Relaxed surfaces of Pd3MgO7 (R-3)

Miller indices refer to the conventional cell with roughly a = 8.0 Å, c = 14.3 Å. A slab's termination, or an adsorbate's site, needn't be the most stable one. Unless it was free, the lattice is the bulk crystal's, which may come from another functional.

A (0001) slab (6 Mg, 42 O and 18 Pd atoms), relaxed in r2SCAN:
66
Lattice="7.9876 0 0 -3.9938 6.9175 0 0 0 27.3114" pbc="T T F"
O 6.077 0.345 7.623
O 1.254 1.482 7.623
O 4.65 5.09 7.623
O 3.994 2.306 7.767
O -1.124 3.281 7.763
O 1.715 4.303 7.763
O -0.59 6.251 7.763
Mg 0 0 8.049
Pd 2.829 1.005 8.727
Pd 5.703 1.947 8.727
Pd 0.59 2.953 8.738
Pd 3.45 3.965 8.727
Pd -1.732 4.93 8.738
Pd 1.142 5.952 8.738
O -0.535 1.559 9.645
O 2.911 5.674 9.645
O -2.376 6.601 9.645
O 4.554 0.653 9.746
O 2.283 2.647 9.746
O 5.145 3.617 9.746
O 0 4.612 9.846
Mg 0 0 10.737
Mg 0 4.612 11.842
O 2.84 0.963 12.646
O 5.734 1.978 12.646
O 0.591 2.855 12.59
O 3.408 3.977 12.646
O -1.817 4.978 12.59
O 1.226 6.002 12.59
O 0 0 12.679
Pd 4.569 0.627 13.627
Pd 2.253 2.647 13.627
Pd 5.16 3.643 13.627
Pd -0.575 1.679 13.685
Pd 2.827 5.58 13.685
Pd -2.253 6.576 13.685
O 3.994 2.306 14.633
O 6.248 0.328 14.666
O 1.154 1.343 14.666
O -1.226 3.221 14.722
O 1.817 4.245 14.722
O 4.58 5.246 14.666
O -0.591 6.369 14.722
Mg 0 4.612 15.47
Mg 3.994 2.306 16.574
O 0 4.612 17.465
O -0.56 1.653 17.565
O 2.843 5.606 17.565
O -2.283 6.576 17.565
O 4.529 0.747 17.667
O 2.376 2.622 17.667
O 5.077 3.549 17.667
Pd 6.278 0.358 18.584
Pd 1.165 1.301 18.584
Pd -1.142 3.271 18.573
Pd 1.732 4.293 18.573
Pd 4.538 5.258 18.584
Pd -0.59 6.271 18.573
Mg 3.994 2.306 19.262
O 0 0 19.545
O 0.59 2.973 19.549
O -1.715 4.92 19.549
O 1.124 5.942 19.549
O 2.74 0.824 19.688
O 5.905 1.961 19.688
O 3.337 4.133 19.688
